Relaxed structures from a DFT study of benzaldehyde adsorbed on amorphous SiO2 with 4.1 OH per nm²

They can include metastable forms and reference structures, such as a clean host or a free molecule. Learned potentials proposed many of the starting structures, and made any amorphous part.

A slab (C7H18O61Si29), relaxed in r2SCAN+rVV10 with the first 34 atoms held:
115
Lattice="12.0481 0 0 -0.1842 12.0409 0 0 0 32" pbc="T T F"
H 6.495 8.504 5
H 1.397 2.37 5.221
H 5.891 4.253 5.189
H 11.44 11.547 5.236
O 0.269 11.591 5.618
O 0.771 2.226 5.933
O 8.161 3.645 6.092
H 10.633 4.226 6.212
Si 6.606 3.958 6.436
Si 6.571 8.685 6.449
Si 0.771 0.764 6.654
O 7.192 10.182 6.744
H 2.94 4.14 6.884
Si 9.444 3.98 7.027
O 5.941 2.668 7.147
O 7.549 7.546 7.092
O 5.076 8.57 7.086
O 2.237 0.405 7.21
O 6.488 5.182 7.481
O 9.145 0.083 7.704
O 11.695 0.874 7.784
O 9.067 5.368 7.81
O 3.884 10.753 7.875
O 9.703 2.679 7.951
Si 7.654 6.183 7.968
Si 7.948 10.878 8
Si 3.326 0.06 8.346
Si 10.2 1.178 8.301
Si 4.285 9.267 8.312
O 8.806 9.659 8.647
O 2.967 8.441 8.835
O 6.863 11.426 9.101
O 5.329 9.28 9.562
O 2.308 11.819 9.685
Si 3.019 4.291 8.328
O 3.008 5.887 8.46
O 4.469 1.166 8.662
Si 5.368 2.515 8.668
O 4.39 3.75 8.989
O 1.817 3.567 9.145
O 7.323 6.41 9.54
Si 2.844 7.018 9.57
O 6.534 2.625 9.803
O 10.358 1.097 9.901
Si 9.2 9.473 10.215
O 1.4 6.769 10.273
O 11.739 3.28 10.545
O 10.69 9.98 10.506
O 4.128 7.028 10.577
Si 1.306 3.302 10.659
O 9 7.958 10.707
Si 7.113 11.496 10.704
O 9.052 3.188 10.762
Si 10.459 2.366 10.912
Si 4.959 8.399 10.908
O 7.973 0.869 11.031
Si 7.62 2.441 10.997
Si 7.657 7.083 10.966
Si 2.008 0.269 11.145
O 8.178 10.361 11.097
O 1.946 1.906 11.232
O 0.34 11.762 11.39
O 6.402 7.991 11.487
O 1.727 4.56 11.627
Si 1.201 6.108 11.749
O 5.869 11.344 11.728
O 3.979 9.264 11.849
Si 11.416 10.561 11.83
O 7.947 6.074 12.19
O 2.776 11.63 12.275
O 10.729 1.836 12.402
O 11.761 6.077 12.398
O 0.215 9.307 12.402
O 7.136 2.783 12.505
O 1.987 7.19 12.683
O 10.331 11.219 12.86
Si 3.386 10.28 12.959
Si 1.189 8.446 13.377
Si 5.964 11.319 13.379
Si 10.325 0.693 13.479
H 4.038 3.131 13.484
H 5.638 5.023 13.493
H 8.065 10.574 13.617
Si 8.294 6.542 13.726
O 9.774 7.219 13.719
O 8.762 0.967 13.808
O 6.229 0.776 13.941
Si 7.408 1.885 13.866
Si 11.237 6.572 13.878
O 2.305 9.494 13.885
O 7.166 10.332 13.869
O 4.593 10.691 13.936
C 3.833 4.025 14.064
C 4.725 5.083 14.074
H 7.186 8.508 14.085
H 2.031 2.102 14.248
O 7.215 7.566 14.325
O 0.212 7.717 14.449
C 1.679 3.045 14.701
O 8.334 5.22 14.674
O 11.284 0.772 14.759
C 2.636 4.122 14.787
C 4.445 6.215 14.835
O 11.063 5.335 14.906
H 5.159 7.027 14.852
H 11.668 1.644 14.985
H 7.558 3.76 15.041
H 11.691 4.584 15.001
H 9.238 5.043 14.997
O 0.51 3.124 15.089
O 7.326 2.817 15.155
C 2.362 5.262 15.557
C 3.273 6.298 15.585
H 1.45 5.31 16.138
H 3.077 7.178 16.186

A slab (C7H18O61Si29), relaxed in r2SCAN+rVV10 with the first 34 atoms held:
115
Lattice="12.0481 0 0 -0.1842 12.0409 0 0 0 32" pbc="T T F"
H 6.495 8.504 5
H 1.397 2.37 5.221
H 5.891 4.253 5.189
H 11.44 11.547 5.236
O 0.269 11.591 5.618
O 0.771 2.226 5.933
O 8.161 3.645 6.092
H 10.633 4.226 6.212
Si 6.606 3.958 6.436
Si 6.571 8.685 6.449
Si 0.771 0.764 6.654
O 7.192 10.182 6.744
H 2.94 4.14 6.884
Si 9.444 3.98 7.027
O 5.941 2.668 7.147
O 7.549 7.546 7.092
O 5.076 8.57 7.086
O 2.237 0.405 7.21
O 6.488 5.182 7.481
O 9.145 0.083 7.704
O 11.695 0.874 7.784
O 9.067 5.368 7.81
O 3.884 10.753 7.875
O 9.703 2.679 7.951
Si 7.654 6.183 7.968
Si 7.948 10.878 8
Si 3.326 0.06 8.346
Si 10.2 1.178 8.301
Si 4.285 9.267 8.312
O 8.806 9.659 8.647
O 2.967 8.441 8.835
O 6.863 11.426 9.101
O 5.329 9.28 9.562
O 2.308 11.819 9.685
Si 3.019 4.291 8.328
O 3.008 5.887 8.46
O 4.47 1.166 8.662
Si 5.368 2.515 8.668
O 4.389 3.75 8.989
O 1.816 3.568 9.145
O 7.322 6.409 9.54
Si 2.844 7.018 9.57
O 6.533 2.626 9.804
O 10.358 1.096 9.901
Si 9.199 9.472 10.215
O 1.401 6.768 10.274
O 11.74 3.277 10.548
O 10.691 9.977 10.505
O 4.128 7.029 10.577
Si 1.306 3.301 10.66
O 8.999 7.957 10.706
Si 7.114 11.495 10.704
O 9.053 3.187 10.762
Si 10.459 2.364 10.914
Si 4.959 8.399 10.908
O 7.973 0.868 11.029
Si 7.621 2.441 10.997
Si 7.656 7.083 10.965
Si 2.007 0.268 11.144
O 8.179 10.361 11.097
O 1.948 1.906 11.232
O 0.337 11.764 11.386
O 6.402 7.991 11.487
O 1.728 4.559 11.629
Si 1.202 6.106 11.75
O 5.87 11.344 11.729
O 3.978 9.265 11.849
Si 11.419 10.558 11.827
O 7.946 6.074 12.191
O 2.772 11.628 12.276
O 10.726 1.832 12.403
O 11.761 6.077 12.397
O 0.225 9.307 12.395
O 7.139 2.779 12.506
O 1.989 7.186 12.686
O 10.336 11.213 12.861
Si 3.385 10.279 12.96
Si 1.192 8.444 13.376
Si 5.962 11.319 13.38
Si 10.325 0.687 13.479
H 4.027 3.075 13.492
H 5.644 4.954 13.487
H 8.063 10.58 13.633
Si 8.294 6.544 13.726
O 9.774 7.22 13.718
O 8.758 0.951 13.802
O 6.227 0.777 13.943
Si 7.411 1.88 13.866
Si 11.237 6.572 13.877
O 2.307 9.491 13.887
O 7.162 10.331 13.872
O 4.591 10.692 13.936
C 3.83 3.975 14.065
C 4.731 5.026 14.067
H 7.186 8.51 14.085
H 2.009 2.07 14.263
O 7.216 7.568 14.325
O 0.21 7.719 14.447
C 1.667 3.021 14.708
O 8.333 5.222 14.675
O 11.276 0.768 14.763
C 2.634 4.088 14.787
C 4.46 6.167 14.819
H 5.182 6.972 14.829
O 11.064 5.336 14.906
H 11.659 1.641 14.989
H 7.568 3.755 15.04
H 11.689 4.584 15
H 9.237 5.046 14.999
O 0.498 3.116 15.094
O 7.343 2.811 15.156
C 2.369 5.237 15.547
C 3.289 6.266 15.569
H 1.457 5.298 16.128
H 3.101 7.152 16.162

A slab (C7H18O61Si29), relaxed in r2SCAN+rVV10 with the first 34 atoms held:
115
Lattice="12.0481 0 0 -0.1842 12.0409 0 0 0 32" pbc="T T F"
H 6.495 8.504 5
H 1.397 2.37 5.221
H 5.891 4.253 5.189
H 11.44 11.547 5.236
O 0.269 11.591 5.618
O 0.771 2.226 5.933
O 8.161 3.645 6.092
H 10.633 4.226 6.212
Si 6.606 3.958 6.436
Si 6.571 8.685 6.449
Si 0.771 0.764 6.654
O 7.192 10.182 6.744
H 2.94 4.14 6.884
Si 9.444 3.98 7.027
O 5.941 2.668 7.147
O 7.549 7.546 7.092
O 5.076 8.57 7.086
O 2.237 0.405 7.21
O 6.488 5.182 7.481
O 9.145 0.083 7.704
O 11.695 0.874 7.784
O 9.067 5.368 7.81
O 3.884 10.753 7.875
O 9.703 2.679 7.951
Si 7.654 6.183 7.968
Si 7.948 10.878 8
Si 3.326 0.06 8.346
Si 10.2 1.178 8.301
Si 4.285 9.267 8.312
O 8.806 9.659 8.647
O 2.967 8.441 8.835
O 6.863 11.426 9.101
O 5.329 9.28 9.562
O 2.308 11.819 9.685
Si 3.02 4.292 8.328
O 3.009 5.888 8.46
O 4.469 1.166 8.662
Si 5.368 2.515 8.668
O 4.39 3.75 8.989
O 1.818 3.57 9.146
O 7.323 6.41 9.54
Si 2.844 7.018 9.571
O 6.533 2.623 9.804
O 10.358 1.097 9.901
Si 9.2 9.473 10.215
O 1.4 6.769 10.274
O 11.738 3.28 10.542
O 10.69 9.982 10.508
O 4.127 7.029 10.578
Si 1.305 3.303 10.66
O 9 7.958 10.706
Si 7.113 11.496 10.704
O 9.051 3.188 10.759
Si 10.458 2.368 10.91
Si 4.96 8.4 10.908
O 7.972 0.868 11.035
Si 7.62 2.441 10.998
Si 7.657 7.084 10.965
Si 2.008 0.27 11.144
O 8.177 10.361 11.097
O 1.946 1.907 11.231
O 0.339 11.764 11.39
O 6.403 7.991 11.486
O 1.724 4.56 11.63
O 5.868 11.343 11.727
Si 1.199 6.109 11.751
O 3.979 9.264 11.85
Si 11.415 10.564 11.831
O 7.947 6.074 12.19
O 2.776 11.63 12.275
O 10.728 1.84 12.4
O 11.758 6.08 12.398
O 0.213 9.31 12.405
O 7.138 2.785 12.505
O 1.985 7.191 12.685
O 10.329 11.223 12.86
Si 3.386 10.281 12.96
Si 1.188 8.448 13.379
Si 5.964 11.319 13.378
Si 10.327 0.698 13.48
H 4.051 3.203 13.497
H 5.631 5.112 13.537
H 8.066 10.57 13.612
Si 8.292 6.543 13.727
O 9.771 7.223 13.72
O 8.766 0.976 13.816
O 6.232 0.776 13.939
Si 7.407 1.888 13.867
Si 11.234 6.575 13.879
O 2.305 9.495 13.886
O 7.166 10.332 13.868
O 4.593 10.692 13.936
C 3.834 4.088 14.088
C 4.716 5.154 14.116
H 7.182 8.506 14.084
H 2.055 2.142 14.242
O 7.209 7.563 14.323
O 0.209 7.72 14.45
C 1.69 3.076 14.704
O 8.333 5.221 14.675
O 11.293 0.777 14.754
C 2.634 4.163 14.806
O 11.06 5.338 14.906
C 4.422 6.274 14.89
H 5.13 7.091 14.92
H 11.678 1.648 14.978
H 7.553 3.762 15.043
H 11.689 4.59 15.003
H 9.238 5.044 14.997
O 0.518 3.137 15.087
O 7.315 2.82 15.156
C 2.345 5.291 15.589
C 3.246 6.336 15.636
H 1.429 5.324 16.167
H 3.038 7.206 16.246

A slab (C7H18O61Si29), relaxed in r2SCAN+rVV10 with the first 34 atoms held:
115
Lattice="12.0481 0 0 -0.1842 12.0409 0 0 0 32" pbc="T T F"
H 6.495 8.504 5
H 1.397 2.37 5.221
H 5.891 4.253 5.189
H 11.44 11.547 5.236
O 0.269 11.591 5.618
O 0.771 2.226 5.933
O 8.161 3.645 6.092
H 10.633 4.226 6.212
Si 6.606 3.958 6.436
Si 6.571 8.685 6.449
Si 0.771 0.764 6.654
O 7.192 10.182 6.744
H 2.94 4.14 6.884
Si 9.444 3.98 7.027
O 5.941 2.668 7.147
O 7.549 7.546 7.092
O 5.076 8.57 7.086
O 2.237 0.405 7.21
O 6.488 5.182 7.481
O 9.145 0.083 7.704
O 11.695 0.874 7.784
O 9.067 5.368 7.81
O 3.884 10.753 7.875
O 9.703 2.679 7.951
Si 7.654 6.183 7.968
Si 7.948 10.878 8
Si 3.326 0.06 8.346
Si 10.2 1.178 8.301
Si 4.285 9.267 8.312
O 8.806 9.659 8.647
O 2.967 8.441 8.835
O 6.863 11.426 9.101
O 5.329 9.28 9.562
O 2.308 11.819 9.685
Si 3.02 4.294 8.328
O 3.012 5.889 8.459
O 4.469 1.167 8.662
Si 5.367 2.515 8.668
O 4.39 3.75 8.989
O 1.817 3.574 9.145
O 7.323 6.41 9.54
Si 2.845 7.019 9.571
O 6.532 2.624 9.804
O 10.357 1.098 9.901
Si 9.199 9.475 10.216
O 1.4 6.768 10.272
O 11.737 3.283 10.539
O 10.687 9.986 10.51
O 4.126 7.03 10.579
Si 1.304 3.305 10.658
O 9 7.959 10.707
Si 7.113 11.498 10.704
O 9.049 3.191 10.755
Si 10.457 2.371 10.907
Si 4.959 8.4 10.909
O 7.973 0.87 11.032
Si 7.62 2.443 10.998
Si 7.658 7.084 10.965
Si 2.007 0.272 11.143
O 8.176 10.361 11.098
O 1.947 1.91 11.229
O 0.336 11.771 11.386
O 6.403 7.992 11.486
O 1.72 4.561 11.632
Si 1.197 6.111 11.749
O 5.868 11.347 11.727
Si 11.415 10.57 11.831
O 3.98 9.266 11.85
O 7.946 6.075 12.19
O 2.773 11.631 12.274
O 10.726 1.846 12.398
O 11.754 6.086 12.395
O 0.22 9.317 12.399
O 7.141 2.786 12.505
O 1.982 7.193 12.685
O 10.335 11.229 12.866
Si 3.385 10.283 12.959
Si 1.188 8.451 13.377
Si 5.964 11.322 13.379
Si 10.331 0.707 13.481
H 4.087 3.384 13.47
H 5.612 5.333 13.562
H 8.065 10.577 13.622
Si 8.289 6.545 13.727
O 9.766 7.228 13.72
O 8.768 0.975 13.816
O 6.234 0.779 13.941
Si 7.41 1.89 13.868
Si 11.23 6.582 13.876
O 2.306 9.496 13.886
O 7.164 10.334 13.869
O 4.593 10.695 13.936
C 3.846 4.244 14.086
C 4.698 5.333 14.143
H 7.179 8.505 14.082
H 2.131 2.244 14.186
O 7.203 7.562 14.322
O 0.203 7.729 14.446
C 1.733 3.152 14.671
O 8.334 5.223 14.676
O 11.298 0.8 14.754
C 2.644 4.265 14.805
H 11.709 1.665 14.949
O 11.061 5.343 14.902
C 4.374 6.422 14.948
O 0.559 3.166 15.048
H 7.555 3.766 15.041
H 11.696 4.598 14.992
H 9.239 5.046 14.995
H 5.06 7.257 15.001
O 7.319 2.823 15.156
C 2.325 5.363 15.618
C 3.197 6.431 15.694
H 1.408 5.356 16.195
H 2.965 7.279 16.327

A slab (C7H18O61Si29), relaxed in r2SCAN+rVV10 with the first 34 atoms held:
115
Lattice="12.0481 0 0 -0.1842 12.0409 0 0 0 32" pbc="T T F"
H 6.495 8.504 5
H 1.397 2.37 5.221
H 5.891 4.253 5.189
H 11.44 11.547 5.236
O 0.269 11.591 5.618
O 0.771 2.226 5.933
O 8.161 3.645 6.092
H 10.633 4.226 6.212
Si 6.606 3.958 6.436
Si 6.571 8.685 6.449
Si 0.771 0.764 6.654
O 7.192 10.182 6.744
H 2.94 4.14 6.884
Si 9.444 3.98 7.027
O 5.941 2.668 7.147
O 7.549 7.546 7.092
O 5.076 8.57 7.086
O 2.237 0.405 7.21
O 6.488 5.182 7.481
O 9.145 0.083 7.704
O 11.695 0.874 7.784
O 9.067 5.368 7.81
O 3.884 10.753 7.875
O 9.703 2.679 7.951
Si 7.654 6.183 7.968
Si 7.948 10.878 8
Si 3.326 0.06 8.346
Si 10.2 1.178 8.301
Si 4.285 9.267 8.312
O 8.806 9.659 8.647
O 2.967 8.441 8.835
O 6.863 11.426 9.101
O 5.329 9.28 9.562
O 2.308 11.819 9.685
Si 2.984 4.278 8.334
O 2.991 5.875 8.466
Si 5.34 2.517 8.638
O 4.465 1.161 8.656
O 4.355 3.734 8.994
O 1.779 3.538 9.143
O 7.344 6.421 9.543
Si 2.882 7.014 9.578
O 6.577 2.629 9.664
O 10.305 1.099 9.912
Si 9.26 9.496 10.203
O 1.483 6.738 10.347
O 10.817 9.825 10.431
O 11.715 3.224 10.602
O 4.187 7.029 10.553
Si 1.287 3.236 10.663
O 8.999 8.003 10.726
Si 7.17 11.549 10.707
O 9.009 3.233 10.766
Si 10.386 2.365 10.93
Si 7.542 2.539 10.943
Si 4.995 8.405 10.908
Si 7.677 7.105 10.965
O 7.88 0.969 11.141
O 8.356 10.521 11.064
Si 2.004 0.212 11.158
O 1.898 1.836 11.23
O 0.352 11.647 11.439
O 6.442 8.032 11.489
O 1.768 4.457 11.637
Si 11.67 10.239 11.733
O 5.93 11.295 11.717
Si 1.306 6.009 11.788
O 4.027 9.246 11.875
O 0.696 9.065 12.042
O 7.967 6.103 12.194
O 6.816 3.078 12.275
O 2.793 11.595 12.28
O 10.539 1.851 12.448
O 11.838 6.03 12.379
O 2.167 6.958 12.803
Si 3.461 10.281 12.976
O 10.67 10.427 13.007
Si 1.406 8.319 13.312
Si 6.005 11.477 13.358
Si 8.313 6.585 13.721
O 9.827 7.177 13.703
O 6.186 0.99 13.767
Si 6.908 2.434 13.772
Si 11.304 6.568 13.834
Si 9.954 1.63 13.923
O 2.422 9.428 13.906
O 4.659 10.787 13.922
H 11.737 11.917 13.942
H 7.265 8.592 14.011
O 7.263 10.659 13.967
H 8.13 11.101 14.025
O 8.483 2.211 14.131
C 10.873 11.261 14.118
O 9.88 0.026 14.249
O 7.292 7.674 14.317
O 0.262 7.762 14.321
H 11.532 4.46 14.709
O 8.23 5.278 14.692
O 11.03 2.387 14.897
O 6.196 3.357 14.87
O 11.204 5.346 14.904
H 6.68 4.182 15.032
H 9.086 5.003 15.048
H 9.159 9.496 15.287
C 11.076 10.473 15.378
H 0.992 11.271 15.72
H 10.961 2.216 15.839
C 10.089 9.602 15.832
C 0.222 10.596 16.079
C 10.307 8.846 16.972
C 0.441 9.835 17.222
H 9.539 8.165 17.318
C 11.509 8.958 17.666
H 1.379 9.923 17.756
H 11.681 8.359 18.552
